Relaxed structures: I4/mmm NbPd3(001) on Fm-3m Pd(100)

1 cell of NbPd3(001) on 2 of Pd(100), with [010] along [001]; the film is strained by +0.0% and +0.0% in the plane and +0.1% along its normal. The learned potential PET-MAD placed the film on the substrate, for up to three pairs of terminations. DFT then relaxed up to 6 Å on each side of the interface, with the rest of the substrate held and the rest of the film rigid, and the same atoms of each slab alone.

The interface (3 Nb and 21 Pd atoms), relaxed in r2SCAN+rVV10:
24
Lattice="2.7557 2.7557 0 -2.7557 2.7557 0 0 0 34.56" pbc="T T F"
Pd -1.376 1.379 6.547
Pd -1.376 4.134 6.547
Pd -2.755 2.756 8.467
Pd 0.001 2.756 8.467
Pd -1.377 1.379 10.398
Pd 1.379 1.379 10.398
Pd -2.754 2.756 12.327
Pd 0.002 2.756 12.327
Pd -1.376 1.377 14.316
Pd -1.376 4.133 14.263
Pd -2.754 2.755 16.292
Pd 0.002 2.755 16.292
Pd -1.376 1.377 18.171
Nb -1.376 4.132 18.203
Pd -2.754 2.754 20.203
Pd 0.002 2.754 20.203
Nb -1.375 1.376 22.188
Pd -1.376 4.132 22.193
Pd -2.754 2.754 24.175
Pd 0.003 2.754 24.175
Pd -1.377 1.377 26.183
Nb -1.372 4.135 26.202
Pd -2.751 2.756 28.05
Pd 0.004 2.755 28.051

The strained slab of I4/mmm NbPd3(001) alone (3 Nb and 9 Pd atoms), relaxed in r2SCAN+rVV10:
12
Lattice="2.7557 2.7557 0 -2.7557 2.7557 0 0 0 23.04" pbc="T T F"
Pd 1.377 4.129 6.578
Nb -1.374 4.128 6.654
Pd 0.002 2.75 8.573
Pd 0.002 5.506 8.573
Pd -1.377 4.128 10.595
Nb 1.38 4.128 10.617
Pd 0.002 2.75 12.572
Pd 0.001 5.505 12.572
Nb -1.373 4.131 14.6
Pd 1.378 4.129 14.58
Pd -2.752 2.752 16.447
Pd 0.003 2.751 16.448
